Relaxed crystal structures

HoCrO3 (Pnma), relaxed in r2SCANh:
{"group": "Pnma", "cell": {"a": 5.506, "b": 7.493, "c": 5.199}, "sites": [["Ho", "4c", 0.0693, 0.25, 0.4808], ["Cr", "4a", 0, 0, 0], ["O", "4c", 0.4628, 0.25, 0.6093], ["O", "8d", 0.1975, 0.5555, 0.6924]]}

SmCrGeO5 (Pbam), relaxed in r2SCAN+U:
{"group": "Pbam", "cell": {"a": 7.459, "b": 8.512, "c": 5.728}, "sites": [["Sm", "4g", 0.1434, 0.3257, 0], ["Cr", "4e", 0, 0, 0.2546], ["Ge", "4h", 0.1135, 0.643, 0.5], ["O", "4f", 0, 0.5, 0.2901], ["O", "4g", 0.1653, 0.0529, 0], ["O", "4h", 0.1646, 0.0747, 0.5], ["O", "8i", 0.1026, 0.7826, 0.2563]]}

CrThSbO6 (P-31c), relaxed in r2SCAN+U:
{"group": "P-31c", "cell": {"a": 5.184, "c": 10.046}, "sites": [["Th", "2b", 0, 0, 0], ["Cr", "2c", "1/3", "2/3", 0.25], ["Sb", "2d", "2/3", "1/3", 0.25], ["O", "12i", 0.0013, 0.3617, 0.6409]]}
